Relaxed crystal structures

YGaTe (P4/nmm), relaxed in r2SCAN+rVV10:
{"group": "P4/nmm", "origin": 2, "cell": {"a": 4.131, "c": 9.041}, "sites": [["Ga", "2a", 0.75, 0.25, 0], ["Y", "2c", 0.25, 0.25, 0.2696], ["Te", "2c", 0.25, 0.25, 0.6354]]}

K2Y4C6Te5 (P-3m1), relaxed in r2SCAN+rVV10:
{"group": "P-3m1", "cell": {"a": 4.325, "c": 24.055}, "sites": [["C", "6g", 0.3333, 0, 0], ["K", "2d", "2/3", "1/3", 0.1108], ["Te", "2d", "1/3", "2/3", 0.2044], ["Y", "2c", 0, 0, 0.2781], ["Te", "2d", "2/3", "1/3", 0.3519], ["Y", "2d", "1/3", "2/3", 0.4249], ["Te", "1b", 0, 0, 0.5]]}

CsScC6Te2 (P21/m), relaxed in r2SCAN+rVV10:
{"group": "P2_1/m", "cell": {"a": 7.355, "b": 4.261, "c": 15.114, "beta": 99.98}, "sites": [["C", "4f", 0.2506, 0.5834, 0.0017], ["C", "4f", 0.5829, 0.5834, -0.001], ["C", "4f", 0.9163, 0.5834, -0.001], ["Cs", "2e", 0.8287, 0.75, 0.2175], ["Te", "2e", 0.0542, 0.25, 0.3941], ["Te", "2e", 0.5341, 0.75, 0.3862], ["Sc", "2e", 0.7427, 0.25, 0.4958]]}

LiYC6Te2 (P21/m), relaxed in r2SCAN+rVV10:
{"group": "P2_1/m", "cell": {"a": 7.387, "b": 4.266, "c": 11.026, "beta": 91.68}, "sites": [["C", "4f", 0.2507, 0.5833, -0.0005], ["C", "4f", 0.5831, 0.5835, -0.0005], ["C", "4f", 0.9163, 0.5832, 0.0011], ["Li", "2e", 0.9016, 0.75, 0.2373], ["Te", "2e", 0.0809, 0.25, 0.335], ["Te", "2e", 0.5711, 0.75, 0.334], ["Y", "2e", 0.7447, 0.25, 0.4966]]}

ScAgC6Te2 (P21/m), relaxed in r2SCAN+rVV10:
{"group": "P2_1/m", "cell": {"a": 7.362, "b": 4.255, "c": 10.664, "beta": 89.61}, "sites": [["C", "4f", 0.2507, 0.5834, -0.0004], ["C", "4f", 0.5832, 0.5835, -0.0005], ["C", "4f", 0.9162, 0.5831, 0.0018], ["Ag", "2e", 0.9113, 0.75, 0.2694], ["Te", "2e", 0.1134, 0.25, 0.3477], ["Te", "2e", 0.5589, 0.75, 0.3394], ["Sc", "2e", 0.7475, 0.25, 0.4764]]}

LiYC3Te2 (P21/m), relaxed in r2SCAN+rVV10:
{"group": "P2_1/m", "cell": {"a": 7.4, "b": 4.272, "c": 18.31, "beta": 98.61}, "sites": [["C", "4f", 0.2505, 0.5833, -0.0004], ["C", "4f", 0.583, 0.5836, -0.0002], ["C", "4f", 0.9165, 0.5832, 0.0007], ["Li", "2e", 0.9458, 0.75, 0.1461], ["Te", "2e", 0.1446, 0.25, 0.2035], ["Te", "2e", 0.6345, 0.75, 0.2043], ["Y", "2e", 0.8403, 0.25, 0.3033], ["Y", "2e", 0.3469, 0.75, 0.3055], ["Te", "2e", 0.5474, 0.25, 0.4053], ["Te", "2e", 0.0477, 0.75, 0.4041], ["Li", "2e", 0.2455, 0.25, 0.4989]]}

LiYC3Te2 (P21/m), relaxed in r2SCAN:
{"group": "P2_1/m", "cell": {"a": 7.41, "b": 4.279, "c": 18.737, "beta": 98.38}, "sites": [["C", "4f", 0.2504, 0.5833, -0.0005], ["C", "4f", 0.5831, 0.5835, 0], ["C", "4f", 0.9165, 0.5832, 0.0007], ["Li", "2e", 0.9485, 0.75, 0.1515], ["Te", "2e", 0.1462, 0.25, 0.2078], ["Te", "2e", 0.638, 0.75, 0.2092], ["Y", "2e", 0.8421, 0.25, 0.3061], ["Y", "2e", 0.3485, 0.75, 0.3078], ["Te", "2e", 0.5475, 0.25, 0.4057], ["Te", "2e", 0.0489, 0.75, 0.4048], ["Li", "2e", 0.2452, 0.25, 0.4988]]}

Cs2C12Te3 (Pm), relaxed in r2SCAN+rVV10:
{"group": "Pm", "cell": {"a": 4.909, "b": 11.567, "c": 6.486, "beta": 100.62}, "sites": [["C", "1a", 0.0556, 0, 0.2222], ["C", "1a", 0.5557, 0, 0.2223], ["C", "1a", 0.9447, 0, 0.7768], ["C", "1a", 0.4448, 0, 0.7769], ["C", "1a", 0.3889, 0, 0.5549], ["C", "1a", 0.8889, 0, 0.5549], ["C", "1a", 0.2784, 0, 0.1109], ["C", "1a", 0.778, 0, 0.1108], ["C", "1a", 0.2225, 0, 0.8883], ["C", "1a", 0.7222, 0, 0.8884], ["C", "1a", 0.1114, 0, 0.4443], ["C", "1a", 0.6115, 0, 0.4441], ["Cs", "2c", 0.0371, 0.294, -0.0044], ["Te", "2c", 0.6188, 0.3102, 0.4584], ["Te", "1b", -0.0322, 0.5, 0.4793]]}

Rb2C10Te3 (P2/m), relaxed in r2SCAN+rVV10:
{"group": "P2/m", "cell": {"a": 4.911, "b": 11.679, "c": 10.733, "beta": 96.02}, "sites": [["C", "2m", 0.2671, 0, 0.0667], ["C", "2m", 0.7665, 0, 0.0667], ["C", "2m", 0.033, 0, 0.1334], ["C", "2m", 0.5331, 0, 0.1336], ["C", "2m", 0.0667, 0, 0.2667], ["C", "2m", 0.5667, 0, 0.2666], ["C", "2m", 0.3332, 0, 0.3333], ["C", "2m", 0.8328, 0, 0.3332], ["C", "2m", 0.367, 0, 0.4665], ["C", "2m", 0.8665, 0, 0.4665], ["Rb", "2i", 0, 0.2794, 0], ["Rb", "2k", 0, 0.285, 0.5], ["Te", "4o", 0.5049, 0.3098, 0.2482], ["Te", "2n", 0.8378, 0.5, 0.2448]]}

Rb6C32Te9 (Pmm2), relaxed in r2SCAN+rVV10:
{"group": "Pmm2", "cell": {"a": 11.603, "b": 16.999, "c": 4.902}, "sites": [["C", "2g", 0, 0.0417, 0.25], ["C", "2g", 0, 0.0417, 0.7494], ["C", "2g", 0, 0.0834, -0.0003], ["C", "2g", 0, 0.0835, 0.4997], ["C", "2g", 0, 0.1668, -0.0001], ["C", "2g", 0, 0.1667, 0.5], ["C", "2g", 0, 0.2083, 0.2502], ["C", "2g", 0, 0.2082, 0.7499], ["C", "2g", 0, 0.2916, 0.2506], ["C", "2g", 0, 0.2916, 0.7501], ["C", "2g", 0, 0.3333, 0.0004], ["C", "2g", 0, 0.3334, 0.5004], ["C", "2g", 0, 0.4168, 0.0004], ["C", "2g", 0, 0.4167, 0.5007], ["C", "2g", 0, 0.4584, 0.2509], ["C", "2g", 0, 0.4584, 0.7504], ["Rb", "2e", 0.2904, 0, -0.0481], ["Rb", "4i", 0.2941, 0.3332, -0.0549], ["Te", "4i", 0.3073, 0.1668, 0.4551], ["Te", "2f", 0.3086, 0.5, 0.445], ["Te", "2h", 0.5, 0.1659, 0.7887], ["Te", "1d", 0.5, 0.5, 0.7833]]}

Cs6C32Te9 (Pmm2), relaxed in r2SCAN+rVV10:
{"group": "Pmm2", "cell": {"a": 11.839, "b": 17.067, "c": 4.914}, "sites": [["C", "2g", 0, 0.0417, 0.25], ["C", "2g", 0, 0.0417, 0.7496], ["C", "2g", 0, 0.0834, -0.0001], ["C", "2g", 0, 0.0835, 0.4997], ["C", "2g", 0, 0.1667, 0.0001], ["C", "2g", 0, 0.1666, 0.4999], ["C", "2g", 0, 0.2083, 0.2502], ["C", "2g", 0, 0.2082, 0.7498], ["C", "2g", 0, 0.2915, 0.2504], ["C", "2g", 0, 0.2915, 0.7501], ["C", "2g", 0, 0.3333, 0.0005], ["C", "2g", 0, 0.3334, 0.5002], ["C", "2g", 0, 0.4167, 0.0005], ["C", "2g", 0, 0.4167, 0.5004], ["C", "2g", 0, 0.4584, 0.2506], ["C", "2g", 0, 0.4583, 0.7503], ["Cs", "2e", 0.2866, 0, -0.1464], ["Cs", "4i", 0.2873, 0.3338, -0.1533], ["Te", "4i", 0.3129, 0.1672, 0.3528], ["Te", "2f", 0.3124, 0.5, 0.3486], ["Te", "2h", 0.5, 0.1665, 0.6888], ["Te", "1d", 0.5, 0.5, 0.6833]]}

Cs2C12Te3 (P2/m), relaxed in r2SCAN+rVV10:
{"group": "P2/m", "cell": {"a": 4.906, "b": 11.596, "c": 12.715, "beta": 89.99}, "sites": [["C", "2m", 0.2502, 0, 0.0557], ["C", "2m", 0.7497, 0, 0.0557], ["C", "2m", -0.0002, 0, 0.1113], ["C", "2m", 0.5, 0, 0.1113], ["C", "2m", -0.0002, 0, 0.2224], ["C", "2m", 0.5001, 0, 0.2223], ["C", "2m", 0.2501, 0, 0.2777], ["C", "2m", 0.7499, 0, 0.2777], ["C", "2m", 0.2502, 0, 0.3888], ["C", "2m", 0.7499, 0, 0.3887], ["C", "2m", 0, 0, 0.4443], ["C", "2m", 0.5001, 0, 0.4444], ["Cs", "2i", 0, 0.2954, 0], ["Cs", "2k", 0, 0.2974, 0.5], ["Te", "4o", 0.509, 0.3097, 0.2495], ["Te", "2n", 0.852, 0.5, 0.2498]]}

Cs6C32Te9 (Imm2), relaxed in r2SCAN+rVV10:
{"group": "Imm2", "cell": {"a": 23.672, "b": 17.066, "c": 4.913}, "sites": [["C", "8e", 0.2486, 0.0417, 0.25], ["C", "8e", 0.2488, 0.0417, 0.75], ["C", "8e", 0.2487, 0.0834, 0], ["C", "8e", 0.2486, 0.0834, 0.4999], ["C", "8e", 0.2493, 0.1667, -0.0001], ["C", "8e", 0.2489, 0.1667, 0.5], ["C", "8e", 0.2494, 0.2084, 0.25], ["C", "8e", 0.2496, 0.2083, 0.75], ["Cs", "4c", 0.1062, 0, 1.0266], ["Cs", "8e", 0.1058, 0.3332, 1.0291], ["Te", "8e", 0.0939, 0.1667, 0.5309], ["Te", "4c", 0.4067, 0, 1.03], ["Te", "4d", 0, 0.1666, 0.8653], ["Te", "2b", 0, 0.5, 0.8691]]}

Cs4Rb2C32Te9 (Pmm2), relaxed in r2SCAN+rVV10:
{"group": "Pmm2", "cell": {"a": 11.735, "b": 17.041, "c": 4.91}, "sites": [["C", "2g", 0, 0.0417, 0.25], ["C", "2g", 0, 0.0417, 0.7497], ["C", "2g", 0, 0.0834, -0.0003], ["C", "2g", 0, 0.0835, 0.4999], ["C", "2g", 0, 0.1667, -0.0004], ["C", "2g", 0, 0.1667, 0.4999], ["C", "2g", 0, 0.2083, 0.2498], ["C", "2g", 0, 0.2083, 0.7498], ["C", "2g", 0, 0.2916, 0.2499], ["C", "2g", 0, 0.2916, 0.7496], ["C", "2g", 0, 0.3334, -0.0005], ["C", "2g", 0, 0.3334, 0.4998], ["C", "2g", 0, 0.4168, -0.0006], ["C", "2g", 0, 0.4167, 0.4998], ["C", "2g", 0, 0.4584, 0.2497], ["C", "2g", 0, 0.4584, 0.7495], ["Rb", "2e", 0.2851, 0, 0.0657], ["Cs", "4i", 0.2924, 0.3291, 0.0689], ["Te", "4i", 0.3093, 0.1579, 0.57], ["Te", "2f", 0.3119, 0.5, 0.5716], ["Te", "2h", 0.5, 0.1568, 0.9009], ["Te", "1d", 0.5, 0.5, 0.9112]]}

Cs4Rb2C32Te9 (Pmm2), relaxed in r2SCAN+rVV10:
{"group": "Pmm2", "cell": {"a": 11.815, "b": 4.932, "c": 17.007}, "sites": [["C", "2g", 0, 0.2501, 0.0417], ["C", "2g", 0, 0.2502, 0.2082], ["C", "2g", 0, 0.2502, 0.2917], ["C", "2g", 0, 0.25, 0.4583], ["C", "2g", 0, 0.2501, 0.5416], ["C", "2g", 0, 0.2501, 0.7084], ["C", "2g", 0, 0.2502, 0.7917], ["C", "2g", 0, 0.2503, 0.9582], ["C", "1a", 0, 0, 0.0833], ["C", "1a", 0, 0, 0.1666], ["C", "1a", 0, 0, 0.3335], ["C", "1a", 0, 0, 0.4168], ["C", "1a", 0, 0, 0.5832], ["C", "1a", 0, 0, 0.6667], ["C", "1a", 0, 0, 0.8331], ["C", "1a", 0, 0, 0.9165], ["C", "1b", 0, 0.5, 0.0834], ["C", "1b", 0, 0.5, 0.1666], ["C", "1b", 0, 0.5, 0.3334], ["C", "1b", 0, 0.5, 0.4168], ["C", "1b", 0, 0.5, 0.5832], ["C", "1b", 0, 0.5, 0.6666], ["C", "1b", 0, 0.5, 0.8332], ["C", "1b", 0, 0.5, 0.9165], ["Rb", "2e", 0.2777, 0, -0.0464], ["Cs", "2e", 0.2835, 0, 0.2792], ["Cs", "2e", 0.2847, 0, 0.6264], ["Te", "2f", 0.3025, 0.5, 0.108], ["Te", "2f", 0.3036, 0.5, 0.4523], ["Te", "2f", 0.3079, 0.5, 0.7988], ["Te", "1d", 0.5, 0.5, 0.1915], ["Te", "1d", 0.5, 0.5, 0.5363], ["Te", "1d", 0.5, 0.5, 0.8884]]}
